Relaxed structures from a DFT study of these cases:
- the reaction Mo(cht)(CO)3 → Mo(cht)(CO)2* + CO (Mo(cht)(CO)3 = tricarbonyl(cycloheptatriene)molybdenum) on amorphous SiO2 with 4.1 OH per nm²
- the reaction O-H* + Mo(cht)(CO)3 → O-Mo(CO)3(cht·H)* (Mo(cht)(CO)3 = tricarbonyl(cycloheptatriene)molybdenum) on amorphous SiO2 with 4.1 OH per nm²
- tricarbonyl(cycloheptatriene)molybdenum adsorbed on amorphous SiO2 with 4.1 OH per nm²

They can include metastable forms and reference structures, such as a clean host or a free molecule. Learned potentials proposed many of the starting structures, and made any amorphous part.

A slab (C10H20MoO63Si29), relaxed in r2SCAN+rVV10 with the first 34 atoms held:
123
Lattice="12.0481 0 0 -0.1842 12.0409 0 0 0 32.5" pbc="T T F"
H 6.495 8.504 6
H 1.397 2.37 6.221
H 5.891 4.253 6.189
H 11.44 11.547 6.236
O 0.269 11.59 6.618
O 0.771 2.226 6.933
O 8.161 3.645 7.092
H 10.634 4.226 7.212
Si 6.606 3.958 7.436
Si 6.571 8.685 7.449
Si 0.771 0.764 7.654
O 7.192 10.182 7.744
H 2.94 4.14 7.884
Si 9.444 3.98 8.027
O 5.941 2.668 8.148
O 7.549 7.546 8.092
O 5.076 8.57 8.086
O 2.237 0.405 8.21
O 6.488 5.182 8.481
O 9.145 0.083 8.704
O 11.695 0.874 8.784
O 9.067 5.368 8.81
O 3.884 10.753 8.875
O 9.703 2.679 8.951
Si 7.654 6.183 8.968
Si 7.948 10.878 9
Si 3.326 0.06 9.346
Si 10.2 1.178 9.301
Si 4.285 9.267 9.312
O 8.806 9.659 9.647
O 2.968 8.441 9.835
O 6.863 11.426 10.101
O 5.329 9.28 10.562
O 2.308 11.819 10.685
Si 3.015 4.291 9.331
O 2.994 5.887 9.462
O 4.469 1.167 9.661
Si 5.366 2.516 9.671
O 4.389 3.753 9.985
O 1.814 3.575 10.156
O 7.319 6.415 10.536
Si 2.848 7.02 10.572
O 6.526 2.619 10.817
O 10.355 1.094 10.901
Si 9.2 9.471 11.213
O 1.407 6.798 11.289
O 11.735 3.279 11.549
O 10.688 9.987 11.5
O 4.135 7.026 11.57
Si 1.303 3.305 11.672
O 9 7.956 11.709
Si 7.112 11.489 11.704
O 9.044 3.185 11.754
Si 10.453 2.368 11.905
Si 4.959 8.397 11.908
O 7.968 0.86 12.04
Si 7.617 2.434 12.008
Si 7.653 7.083 11.961
Si 2.014 0.277 12.146
O 8.182 10.359 12.1
O 1.951 1.91 12.229
O 0.339 11.776 12.383
O 6.406 7.997 12.489
O 1.701 4.574 12.636
Si 1.185 6.118 12.748
O 5.869 11.316 12.726
O 3.964 9.249 12.849
Si 11.423 10.57 12.815
O 7.945 6.058 13.173
O 2.773 11.618 13.272
O 10.71 1.837 13.397
O 11.718 6.134 13.352
O 0.226 9.309 13.371
O 7.173 2.758 13.53
O 1.967 7.167 13.729
O 4.761 4.873 13.866
O 10.353 11.215 13.87
Si 3.378 10.273 13.958
Si 1.171 8.452 14.371
Si 5.967 11.273 14.376
Si 10.34 0.693 14.478
H 8.05 10.462 14.569
Si 8.239 6.5 14.718
O 9.704 7.226 14.74
Si 11.185 6.609 14.831
O 6.264 0.722 14.945
O 8.788 0.938 14.852
Si 7.423 1.843 14.876
C 4.269 4.614 14.87
O 2.292 9.487 14.888
O 7.152 10.26 14.859
O 4.594 10.655 14.935
H 7.061 8.4 15.088
O 7.116 7.462 15.341
O 0.81 3.252 15.387
O 0.154 7.747 15.431
H 11.651 4.561 15.665
O 8.332 5.175 15.667
O 11.31 0.83 15.757
H 11.893 1.598 15.77
C 1.812 3.693 15.837
O 11.075 5.327 15.831
H 9.254 4.998 15.935
H 7.569 3.712 16.015
O 7.322 2.779 16.172
H 3.292 7.356 16.189
O 3.839 1.161 16.553
C 3.784 2.309 16.567
Mo 3.44 4.263 16.656
C 3.486 6.692 17.023
H 5.517 7.333 17.007
H 1.405 6.379 17.283
H 6.425 5.187 17.352
C 2.395 6.113 17.64
C 4.861 6.742 17.64
C 5.435 5.354 17.758
C 4.89 4.355 18.528
C 2.435 5.062 18.616
H 4.819 7.223 18.625
H 5.497 3.473 18.704
C 3.533 4.273 18.998
H 1.475 4.75 19.011
H 3.307 3.436 19.649

A slab (C10H20MoO63Si29), relaxed in r2SCAN+rVV10 with the first 34 atoms held:
123
Lattice="12.0481 0 0 -0.1842 12.0409 0 0 0 32.5" pbc="T T F"
H 6.495 8.504 6
H 1.397 2.37 6.221
H 5.891 4.253 6.189
H 11.44 11.547 6.236
O 0.269 11.59 6.618
O 0.771 2.226 6.933
O 8.161 3.645 7.092
H 10.634 4.226 7.212
Si 6.606 3.958 7.436
Si 6.571 8.685 7.449
Si 0.771 0.764 7.654
O 7.192 10.182 7.744
H 2.94 4.14 7.884
Si 9.444 3.98 8.027
O 5.941 2.668 8.148
O 7.549 7.546 8.092
O 5.076 8.57 8.086
O 2.237 0.405 8.21
O 6.488 5.182 8.481
O 9.145 0.083 8.704
O 11.695 0.874 8.784
O 9.067 5.368 8.81
O 3.884 10.753 8.875
O 9.703 2.679 8.951
Si 7.654 6.183 8.968
Si 7.948 10.878 9
Si 3.326 0.06 9.346
Si 10.2 1.178 9.301
Si 4.285 9.267 9.312
O 8.806 9.659 9.647
O 2.968 8.441 9.835
O 6.863 11.426 10.101
O 5.329 9.28 10.562
O 2.308 11.819 10.685
Si 3.012 4.302 9.33
O 2.992 5.894 9.485
O 4.47 1.167 9.662
Si 5.362 2.519 9.671
O 4.384 3.754 9.986
O 1.804 3.585 10.139
O 7.303 6.423 10.529
Si 2.833 7.03 10.593
O 6.515 2.622 10.829
O 10.342 1.088 10.9
Si 9.194 9.464 11.215
O 1.393 6.815 11.31
O 11.72 3.282 11.519
O 10.679 9.986 11.503
O 4.12 7.041 11.596
Si 1.286 3.321 11.652
O 8.987 7.951 11.708
Si 7.109 11.484 11.704
O 9.042 3.181 11.752
Si 10.453 2.365 11.9
Si 4.952 8.412 11.918
Si 7.62 2.433 12.004
Si 7.638 7.078 11.961
Si 2.001 0.289 12.132
O 7.958 0.858 12.051
O 8.184 10.361 12.107
O 1.937 1.922 12.197
O 0.324 11.793 12.346
O 6.4 8.005 12.493
O 1.669 4.585 12.624
O 5.867 11.313 12.727
Si 1.148 6.13 12.773
Si 11.448 10.563 12.799
O 3.964 9.281 12.853
O 7.9 6.021 13.146
O 0.284 9.318 13.315
O 2.746 11.644 13.279
O 10.728 1.832 13.385
O 11.69 6.164 13.377
O 7.195 2.753 13.543
O 1.96 7.159 13.753
O 10.42 11.209 13.903
Si 3.355 10.292 13.965
H 4.048 5.172 14.374
Si 1.169 8.456 14.376
Si 5.964 11.244 14.375
Si 10.401 0.696 14.481
H 4.431 2.28 14.549
H 7.999 10.31 14.476
H 5.572 4.375 14.744
Si 8.217 6.425 14.709
O 9.64 7.229 14.69
H 2.07 2 14.806
O 6.308 0.697 14.947
O 8.845 0.94 14.865
Si 7.472 1.804 14.852
Si 11.138 6.645 14.865
O 2.281 9.504 14.893
O 7.118 10.205 14.854
O 4.562 10.71 14.94
C 3.871 3.106 14.97
C 2.516 2.928 15.143
C 4.532 4.458 15.054
H 6.962 8.252 15.17
O 7.045 7.307 15.367
O 0.1 7.817 15.411
O 8.491 5.106 15.59
O 11.397 1 15.705
H 0.573 3.561 15.794
C 1.625 3.814 15.834
H 7.897 4.362 15.811
O 11.136 5.428 15.921
H 10.244 5.056 16.046
O 7.374 2.814 16.112
H 11.747 0.355 16.324
C 4.458 4.95 16.476
C 1.96 4.864 16.7
H 7.048 2.447 16.952
H 5.379 5.251 16.961
C 3.274 5.304 17.084
H 1.127 5.313 17.224
Mo 3.199 2.964 17.372
C 2.207 1.283 17.543
O 1.568 0.317 17.608
C 4.872 2.088 17.863
H 3.321 5.9 17.989
O 5.91 1.628 18.131
C 2.831 3.24 19.294
O 2.587 3.379 20.41

A slab (C10H20MoO63Si29), relaxed in r2SCAN+rVV10 with the first 34 atoms held:
123
Lattice="12.0481 0 0 -0.1842 12.0409 0 0 0 32.5" pbc="T T F"
H 6.495 8.504 6
H 1.397 2.37 6.221
H 5.891 4.253 6.189
H 11.44 11.547 6.236
O 0.269 11.59 6.618
O 0.771 2.226 6.933
O 8.161 3.645 7.092
H 10.634 4.226 7.212
Si 6.606 3.958 7.436
Si 6.571 8.685 7.449
Si 0.771 0.764 7.654
O 7.192 10.182 7.744
H 2.94 4.14 7.884
Si 9.444 3.98 8.027
O 5.941 2.668 8.148
O 7.549 7.546 8.092
O 5.076 8.57 8.086
O 2.237 0.405 8.21
O 6.488 5.182 8.481
O 9.145 0.083 8.704
O 11.695 0.874 8.784
O 9.067 5.368 8.81
O 3.884 10.753 8.875
O 9.703 2.679 8.951
Si 7.654 6.183 8.968
Si 7.948 10.878 9
Si 3.326 0.06 9.346
Si 10.2 1.178 9.301
Si 4.285 9.267 9.312
O 8.806 9.659 9.647
O 2.968 8.441 9.835
O 6.863 11.426 10.101
O 5.329 9.28 10.562
O 2.308 11.819 10.685
Si 3.027 4.299 9.328
O 3.03 5.895 9.458
O 4.472 1.164 9.662
Si 5.369 2.512 9.671
O 4.395 3.749 9.991
O 1.818 3.594 10.145
O 7.31 6.422 10.531
Si 2.837 7.02 10.57
O 6.526 2.606 10.824
O 10.346 1.095 10.902
O 1.377 6.781 11.239
Si 9.19 9.463 11.215
O 11.733 3.285 11.515
O 10.67 10.005 11.494
O 4.11 7.035 11.591
Si 1.3 3.327 11.659
O 8.989 7.952 11.715
Si 7.104 11.481 11.704
O 9.045 3.178 11.76
Si 10.463 2.374 11.9
Si 4.95 8.404 11.913
Si 7.624 2.424 12.008
Si 7.643 7.073 11.968
Si 2.002 0.294 12.134
O 7.966 0.847 12.062
O 8.169 10.348 12.106
O 1.952 1.929 12.21
O 0.319 11.812 12.35
O 6.393 7.989 12.496
O 1.679 4.597 12.623
Si 1.129 6.138 12.718
O 5.857 11.308 12.718
O 3.963 9.272 12.849
Si 11.414 10.601 12.797
O 7.913 6.019 13.152
O 11.681 6.157 13.336
O 2.746 11.638 13.275
O 10.747 1.857 13.393
O 0.223 9.359 13.357
O 7.181 2.749 13.538
O 1.921 7.219 13.654
O 10.358 11.253 13.866
Si 3.355 10.285 13.958
H 3.708 6.13 14.286
H 4.453 2.325 14.422
Si 1.143 8.473 14.357
H 7.987 10.301 14.397
Si 5.958 11.242 14.368
Si 10.374 0.729 14.476
H 5.72 4.274 14.642
Si 8.26 6.384 14.719
O 9.681 7.181 14.711
C 3.942 3.195 14.824
O 7.132 10.221 14.839
O 6.287 0.701 14.921
O 8.839 1.007 14.897
Si 7.44 1.82 14.87
Si 11.178 6.595 14.853
O 2.273 9.5 14.881
O 4.561 10.695 14.935
C 4.691 4.347 14.973
H 2.22 1.944 15.086
C 4.18 5.743 15.193
H 7.051 8.238 15.211
C 2.614 2.933 15.292
H 5.036 6.385 15.393
O 7.115 7.29 15.398
O 0.127 7.777 15.405
O 8.537 5.038 15.553
O 11.399 0.953 15.705
H 7.922 4.334 15.837
O 11.235 5.347 15.87
H 10.36 4.949 16.014
C 1.813 3.756 16.088
O 7.338 2.773 16.174
H 0.867 3.34 16.409
C 3.25 5.827 16.374
H 11.336 0.404 16.489
H 6.463 2.824 16.609
C 2.135 5.054 16.614
H 3.363 6.698 17.011
Mo 3.9 3.564 17.157
H 1.463 5.394 17.393
C 4.588 1.761 17.532
O 4.941 0.696 17.815
C 5.469 4.471 17.967
O 6.368 5.055 18.388
C 3.126 3.362 18.963
O 2.687 3.192 20.013

A slab (C10H20MoO63Si29), relaxed in r2SCAN+rVV10 with the first 34 atoms held:
123
Lattice="12.0481 0 0 -0.1842 12.0409 0 0 0 32.5" pbc="T T F"
H 6.495 8.504 6
H 1.397 2.37 6.221
H 5.891 4.253 6.189
H 11.44 11.547 6.236
O 0.269 11.59 6.618
O 0.771 2.226 6.933
O 8.161 3.645 7.092
H 10.634 4.226 7.212
Si 6.606 3.958 7.436
Si 6.571 8.685 7.449
Si 0.771 0.764 7.654
O 7.192 10.182 7.744
H 2.94 4.14 7.884
Si 9.444 3.98 8.027
O 5.941 2.668 8.148
O 7.549 7.546 8.092
O 5.076 8.57 8.086
O 2.237 0.405 8.21
O 6.488 5.182 8.481
O 9.145 0.083 8.704
O 11.695 0.874 8.784
O 9.067 5.368 8.81
O 3.884 10.753 8.875
O 9.703 2.679 8.951
Si 7.654 6.183 8.968
Si 7.948 10.878 9
Si 3.326 0.06 9.346
Si 10.2 1.178 9.301
Si 4.285 9.267 9.312
O 8.806 9.659 9.647
O 2.968 8.441 9.835
O 6.863 11.426 10.101
O 5.329 9.28 10.562
O 2.308 11.819 10.685
Si 3.011 4.29 9.332
O 2.99 5.886 9.47
O 4.469 1.167 9.661
Si 5.365 2.518 9.672
O 4.387 3.753 9.982
O 1.81 3.574 10.155
O 7.32 6.414 10.537
Si 2.846 7.022 10.576
O 6.524 2.625 10.818
O 10.355 1.088 10.9
Si 9.2 9.472 11.213
O 1.405 6.811 11.294
O 10.693 9.979 11.493
O 11.733 3.269 11.556
O 4.132 7.03 11.578
O 9.049 3.187 11.738
Si 1.301 3.305 11.673
O 9.001 7.958 11.709
Si 7.113 11.492 11.705
Si 10.45 2.36 11.905
Si 4.96 8.401 11.909
O 7.971 0.864 12.029
Si 7.622 2.438 12.001
Si 7.654 7.085 11.96
Si 2.01 0.28 12.143
O 8.184 10.361 12.1
O 1.951 1.912 12.23
O 0.334 11.779 12.374
O 6.406 7.997 12.488
O 1.687 4.579 12.631
Si 1.18 6.123 12.749
O 5.872 11.331 12.733
Si 11.433 10.561 12.805
O 3.973 9.256 12.857
O 7.946 6.066 13.179
O 2.761 11.618 13.273
O 10.684 1.822 13.398
O 11.713 6.15 13.351
O 0.252 9.307 13.352
O 7.208 2.76 13.532
O 4.492 3.969 13.613
O 1.972 7.159 13.738
O 10.363 11.192 13.867
Si 3.376 10.279 13.961
Si 1.181 8.452 14.369
Si 5.956 11.298 14.384
Si 10.329 0.666 14.47
H 8.037 10.502 14.624
C 4.135 3.993 14.705
Si 8.244 6.523 14.72
O 9.708 7.245 14.746
O 8.768 0.879 14.835
Si 11.188 6.623 14.833
O 6.243 0.754 14.949
Si 7.439 1.837 14.871
O 2.301 9.484 14.894
O 7.132 10.281 14.877
O 4.579 10.687 14.939
H 7.051 8.422 15.102
O 0.732 3.191 15.276
O 7.109 7.479 15.333
O 0.154 7.764 15.43
H 11.635 4.56 15.627
O 8.328 5.202 15.675
O 11.284 0.813 15.759
H 11.85 1.595 15.767
C 1.762 3.509 15.765
O 11.088 5.338 15.831
H 7.617 3.718 15.996
H 9.245 5.027 15.957
O 7.401 2.778 16.166
H 3.955 7.114 16.152
H 5.898 5.81 16.439
Mo 3.409 4.05 16.562
C 3.834 2.13 16.877
C 3.894 6.338 16.907
H 1.812 6.694 17.045
O 4.047 1.035 17.144
C 5.109 5.611 17.152
C 2.621 6.09 17.44
H 6.246 4.059 17.984
C 5.324 4.62 18.077
C 2.229 5.031 18.323
H 1.159 4.858 18.379
C 3.06 4.128 18.962
C 4.499 4.404 19.321
H 2.576 3.294 19.457
H 4.898 3.544 19.858
H 4.576 5.268 19.993

A slab (C10H20MoO63Si29), relaxed in r2SCAN+rVV10 with the first 34 atoms held:
123
Lattice="12.0481 0 0 -0.1842 12.0409 0 0 0 32.5" pbc="T T F"
H 6.495 8.504 6
H 1.397 2.37 6.221
H 5.891 4.253 6.189
H 11.44 11.547 6.236
O 0.269 11.59 6.618
O 0.771 2.226 6.933
O 8.161 3.645 7.092
H 10.634 4.226 7.212
Si 6.606 3.958 7.436
Si 6.571 8.685 7.449
Si 0.771 0.764 7.654
O 7.192 10.182 7.744
H 2.94 4.14 7.884
Si 9.444 3.98 8.027
O 5.941 2.668 8.148
O 7.549 7.546 8.092
O 5.076 8.57 8.086
O 2.237 0.405 8.21
O 6.488 5.182 8.481
O 9.145 0.083 8.704
O 11.695 0.874 8.784
O 9.067 5.368 8.81
O 3.884 10.753 8.875
O 9.703 2.679 8.951
Si 7.654 6.183 8.968
Si 7.948 10.878 9
Si 3.326 0.06 9.346
Si 10.2 1.178 9.301
Si 4.285 9.267 9.312
O 8.806 9.659 9.647
O 2.968 8.441 9.835
O 6.863 11.426 10.101
O 5.329 9.28 10.562
O 2.308 11.819 10.685
Si 3.022 4.296 9.329
O 3.017 5.891 9.459
O 4.471 1.165 9.661
Si 5.366 2.514 9.669
O 4.394 3.751 9.99
O 1.821 3.581 10.151
O 7.31 6.42 10.531
Si 2.84 7.02 10.57
O 6.53 2.611 10.812
O 10.347 1.091 10.902
Si 9.193 9.465 11.216
O 1.391 6.784 11.259
O 11.737 3.275 11.525
O 10.673 9.997 11.51
O 4.123 7.03 11.58
Si 1.303 3.314 11.666
O 8.991 7.952 11.709
Si 7.104 11.484 11.703
O 9.049 3.178 11.755
Si 10.463 2.367 11.903
Si 4.955 8.401 11.911
Si 7.624 2.429 11.997
Si 7.647 7.074 11.964
Si 2.003 0.282 12.14
O 7.963 0.852 12.059
O 8.17 10.351 12.106
O 1.951 1.917 12.222
O 0.323 11.793 12.365
O 6.398 7.99 12.494
O 1.686 4.584 12.628
Si 1.149 6.128 12.734
O 5.854 11.313 12.714
Si 11.418 10.584 12.818
O 3.967 9.26 12.853
O 7.921 6.024 13.151
O 11.694 6.158 13.334
O 2.75 11.62 13.275
O 10.734 1.846 13.397
O 0.224 9.339 13.381
O 7.168 2.765 13.519
O 1.95 7.189 13.684
H 3.855 5.639 13.91
O 10.355 11.245 13.881
Si 3.358 10.271 13.962
H 4.981 3.103 14.42
H 5.511 5.41 14.419
Si 1.157 8.448 14.372
H 7.993 10.349 14.408
Si 5.948 11.261 14.364
Si 10.348 0.725 14.482
C 4.477 5.239 14.719
Si 8.262 6.405 14.716
O 9.689 7.192 14.707
Si 11.179 6.583 14.85
O 7.137 10.261 14.845
O 6.246 0.727 14.913
O 8.804 1.006 14.881
Si 7.412 1.836 14.852
C 4.267 3.761 14.897
O 2.281 9.485 14.89
O 4.565 10.689 14.937
H 3.015 2.096 15.187
H 7.062 8.272 15.18
C 3.098 3.17 15.331
O 7.116 7.325 15.375
O 0.141 7.746 15.419
O 8.523 5.067 15.566
O 11.347 0.959 15.729
H 7.916 4.344 15.818
O 11.204 5.317 15.844
H 10.316 4.949 15.995
C 4.225 5.981 16.008
O 7.314 2.798 16.149
C 2.014 3.764 16.051
H 1.154 3.132 16.236
H 4.969 6.72 16.281
H 11.282 0.404 16.508
H 6.421 2.956 16.518
C 1.998 5.024 16.67
C 3.02 6.026 16.685
H 1.124 5.232 17.272
Mo 3.971 4.002 17.387
H 2.886 6.808 17.425
C 4.141 2.104 17.947
C 5.777 4.472 18.031
O 4.226 1.003 18.274
O 6.797 4.838 18.43
C 3.482 4.361 19.252
O 3.19 4.53 20.354

A slab (C10H20MoO63Si29), relaxed in r2SCAN+rVV10 with the first 34 atoms held:
123
Lattice="12.0481 0 0 -0.1842 12.0409 0 0 0 32.5" pbc="T T F"
H 6.495 8.504 6
H 1.397 2.37 6.221
H 5.891 4.253 6.189
H 11.44 11.547 6.236
O 0.269 11.59 6.618
O 0.771 2.226 6.933
O 8.161 3.645 7.092
H 10.634 4.226 7.212
Si 6.606 3.958 7.436
Si 6.571 8.685 7.449
Si 0.771 0.764 7.654
O 7.192 10.182 7.744
H 2.94 4.14 7.884
Si 9.444 3.98 8.027
O 5.941 2.668 8.148
O 7.549 7.546 8.092
O 5.076 8.57 8.086
O 2.237 0.405 8.21
O 6.488 5.182 8.481
O 9.145 0.083 8.704
O 11.695 0.874 8.784
O 9.067 5.368 8.81
O 3.884 10.753 8.875
O 9.703 2.679 8.951
Si 7.654 6.183 8.968
Si 7.948 10.878 9
Si 3.326 0.06 9.346
Si 10.2 1.178 9.301
Si 4.285 9.267 9.312
O 8.806 9.659 9.647
O 2.968 8.441 9.835
O 6.863 11.426 10.101
O 5.329 9.28 10.562
O 2.308 11.819 10.685
Si 3.016 4.298 9.331
O 3.016 5.894 9.469
O 4.471 1.164 9.661
Si 5.364 2.515 9.664
O 4.384 3.747 9.989
O 1.808 3.598 10.156
O 7.311 6.414 10.536
Si 2.85 7.024 10.58
O 6.538 2.629 10.79
O 10.349 1.092 10.902
Si 9.212 9.462 11.208
O 1.408 6.785 11.29
O 11.73 3.281 11.545
O 10.708 9.961 11.482
O 4.13 7.041 11.59
Si 1.297 3.312 11.669
O 9.006 7.945 11.697
Si 7.125 11.472 11.714
O 9.052 3.175 11.777
Si 10.464 2.355 11.919
Si 4.961 8.413 11.917
O 7.95 0.861 12.045
Si 7.616 2.435 11.984
Si 7.653 7.09 11.957
Si 2.003 0.283 12.136
O 8.204 10.355 12.087
O 1.944 1.916 12.216
O 0.334 11.77 12.349
O 6.41 8.008 12.489
O 1.698 4.569 12.652
Si 1.186 6.119 12.758
Si 11.429 10.561 12.798
O 5.908 11.281 12.772
O 3.982 9.273 12.866
O 7.928 6.064 13.174
O 2.758 11.633 13.265
O 10.75 1.82 13.404
O 11.728 6.123 13.381
O 0.239 9.307 13.365
O 7.115 2.783 13.489
O 1.974 7.171 13.727
O 10.367 11.22 13.838
Si 3.368 10.297 13.961
Si 1.182 8.458 14.375
Si 5.966 11.29 14.419
Si 10.334 0.67 14.471
Si 8.242 6.512 14.714
O 9.714 7.209 14.73
O 8.788 1.029 14.814
Si 7.407 1.875 14.819
Si 11.2 6.62 14.854
O 2.293 9.502 14.889
O 7.158 10.318 14.937
O 4.55 10.739 14.949
O 6.255 0.758 14.978
H 7.074 8.406 15.106
O 7.128 7.468 15.357
O 0.169 7.754 15.438
O 8.335 5.168 15.645
H 7.642 10.607 15.727
O 11.279 0.702 15.768
H 7.563 3.817 15.901
H 9.247 4.999 15.95
O 11.036 5.364 15.883
O 7.293 2.878 16.089
H 11.749 4.81 16.203
H 11.205 1.421 16.41
H 4.13 3.522 17.005
H 5.489 5.485 17.257
O 8.173 11.403 17.404
O 10.785 2.828 17.607
C 8.149 0.469 17.715
C 4.941 3.508 17.726
H 4.922 1.337 17.822
C 9.655 2.645 17.876
C 5.706 4.613 17.865
Mo 7.82 2.283 18.304
C 5.229 2.23 18.359
H 7.68 5.37 18.356
C 6.914 4.669 18.673
C 5.679 2.093 19.644
C 7.049 4.07 19.9
C 8.461 1.689 20.034
H 5.742 1.105 20.083
C 5.908 3.301 20.516
H 5.004 3.923 20.55
H 7.922 4.29 20.502
O 8.871 1.324 21.054
H 6.161 2.996 21.53

A slab (H12O60Si29), relaxed in r2SCAN+rVV10 with the first 34 atoms held:
101
Lattice="12.0481 0 0 -0.1842 12.0409 0 0 0 32.5" pbc="T T F"
H 6.495 8.504 6
H 1.397 2.37 6.221
H 5.891 4.253 6.189
H 11.44 11.547 6.236
O 0.269 11.59 6.618
O 0.771 2.226 6.933
O 8.161 3.645 7.092
H 10.634 4.226 7.212
Si 6.606 3.958 7.436
Si 6.571 8.685 7.449
Si 0.771 0.764 7.654
O 7.192 10.182 7.744
H 2.94 4.14 7.884
Si 9.444 3.98 8.027
O 5.941 2.668 8.148
O 7.549 7.546 8.092
O 5.076 8.57 8.086
O 2.237 0.405 8.21
O 6.488 5.182 8.481
O 9.145 0.083 8.704
O 11.695 0.874 8.784
O 9.067 5.368 8.81
O 3.884 10.753 8.875
O 9.703 2.679 8.951
Si 7.654 6.183 8.968
Si 7.948 10.878 9
Si 3.326 0.06 9.346
Si 10.2 1.178 9.301
Si 4.285 9.267 9.312
O 8.806 9.659 9.647
O 2.968 8.441 9.835
O 6.863 11.426 10.101
O 5.329 9.28 10.562
O 2.308 11.819 10.685
Si 3.013 4.294 9.331
O 3.01 5.891 9.459
O 4.472 1.164 9.661
Si 5.366 2.515 9.669
O 4.383 3.746 9.988
O 1.805 3.597 10.161
O 7.321 6.42 10.536
Si 2.852 7.02 10.571
O 6.531 2.626 10.807
O 10.348 1.089 10.902
Si 9.199 9.472 11.214
O 1.409 6.785 11.28
O 10.688 9.989 11.493
O 11.73 3.265 11.56
O 4.136 7.027 11.576
Si 1.297 3.308 11.674
O 9 7.96 11.716
Si 7.108 11.489 11.705
O 9.046 3.175 11.785
Si 10.452 2.35 11.924
Si 4.96 8.402 11.91
O 7.959 0.862 12.041
Si 7.608 2.436 12.01
Si 7.653 7.084 11.965
Si 2.015 0.281 12.143
O 8.185 10.365 12.102
O 1.954 1.915 12.221
O 0.339 11.781 12.369
O 6.407 8 12.49
O 1.684 4.57 12.653
Si 1.178 6.122 12.746
O 5.865 11.316 12.725
O 3.963 9.255 12.846
Si 11.434 10.569 12.803
O 7.933 6.05 13.169
O 11.712 6.15 13.349
O 2.77 11.623 13.268
O 10.723 1.806 13.412
O 0.239 9.309 13.352
O 7.123 2.765 13.519
O 1.966 7.168 13.722
O 10.374 11.214 13.869
Si 3.373 10.276 13.956
Si 1.178 8.457 14.366
Si 5.953 11.277 14.377
Si 10.29 0.673 14.48
H 8.019 10.412 14.497
Si 8.232 6.463 14.726
O 9.7 7.184 14.748
O 8.737 0.945 14.814
Si 11.196 6.621 14.836
O 6.219 0.732 14.943
Si 7.374 1.856 14.869
O 2.287 9.499 14.884
O 7.137 10.267 14.86
O 4.578 10.67 14.938
H 7.026 8.342 15.136
O 7.108 7.404 15.367
O 0.153 7.766 15.424
O 8.346 5.112 15.628
O 11.2 0.787 15.813
O 11.12 5.341 15.85
H 9.244 4.947 15.954
H 7.53 3.706 16.059
H 11.927 4.908 16.137
O 7.316 2.76 16.182
H 10.813 1.193 16.589

A slab (H12O60Si29), relaxed in r2SCAN+rVV10 with the first 34 atoms held:
101
Lattice="12.0481 0 0 -0.1842 12.0409 0 0 0 32.5" pbc="T T F"
H 6.495 8.504 6
H 1.397 2.37 6.221
H 5.891 4.253 6.189
H 11.44 11.547 6.236
O 0.269 11.59 6.618
O 0.771 2.226 6.933
O 8.161 3.645 7.092
H 10.634 4.226 7.212
Si 6.606 3.958 7.436
Si 6.571 8.685 7.449
Si 0.771 0.764 7.654
O 7.192 10.182 7.744
H 2.94 4.14 7.884
Si 9.444 3.98 8.027
O 5.941 2.668 8.148
O 7.549 7.546 8.092
O 5.076 8.57 8.086
O 2.237 0.405 8.21
O 6.488 5.182 8.481
O 9.145 0.083 8.704
O 11.695 0.874 8.784
O 9.067 5.368 8.81
O 3.884 10.753 8.875
O 9.703 2.679 8.951
Si 7.654 6.183 8.968
Si 7.948 10.878 9
Si 3.326 0.06 9.346
Si 10.2 1.178 9.301
Si 4.285 9.267 9.312
O 8.806 9.659 9.647
O 2.968 8.441 9.835
O 6.863 11.426 10.101
O 5.329 9.28 10.562
O 2.308 11.819 10.685
Si 3.01 4.297 9.331
O 3.007 5.893 9.46
O 4.472 1.164 9.661
Si 5.362 2.517 9.668
O 4.383 3.749 9.987
O 1.805 3.59 10.156
O 7.315 6.426 10.531
Si 2.849 7.02 10.576
O 6.523 2.623 10.817
O 10.337 1.089 10.903
Si 9.201 9.467 11.212
O 1.411 6.789 11.287
O 10.686 9.996 11.486
O 11.731 3.262 11.551
O 4.141 7.025 11.571
Si 1.3 3.313 11.675
O 8.999 7.959 11.714
Si 7.106 11.482 11.702
O 9.042 3.175 11.773
Si 10.453 2.356 11.917
Si 4.962 8.397 11.91
Si 7.61 2.437 12.005
Si 7.655 7.077 11.965
Si 2.011 0.286 12.14
O 7.943 0.858 12.066
O 8.189 10.365 12.106
O 1.959 1.918 12.218
O 0.328 11.799 12.364
O 6.41 7.998 12.495
O 1.688 4.575 12.643
O 5.86 11.292 12.715
Si 1.171 6.123 12.757
O 3.966 9.252 12.848
Si 11.442 10.568 12.793
O 7.937 6.021 13.143
O 11.71 6.171 13.345
O 0.268 9.323 13.322
O 2.76 11.619 13.267
O 10.707 1.816 13.407
O 7.149 2.762 13.534
O 1.973 7.17 13.724
O 10.38 11.199 13.876
Si 3.359 10.269 13.954
Si 1.171 8.45 14.36
H 7.972 10.263 14.36
Si 5.954 11.226 14.361
Si 10.336 0.673 14.477
Si 8.271 6.377 14.713
O 9.695 7.171 14.724
Si 7.402 1.803 14.829
O 7.135 10.216 14.839
O 6.254 0.684 14.934
O 8.786 0.955 14.864
Si 11.198 6.598 14.861
O 2.275 9.502 14.887
O 4.566 10.668 14.938
H 6.996 8.188 15.178
O 7.111 7.255 15.399
O 0.127 7.799 15.408
O 8.556 5.03 15.549
O 11.277 0.883 15.772
H 7.898 4.353 15.781
O 11.303 5.354 15.876
H 10.46 4.895 16.005
O 7.26 2.81 16.101
H 11.583 0.119 16.261
H 7.242 2.436 16.983
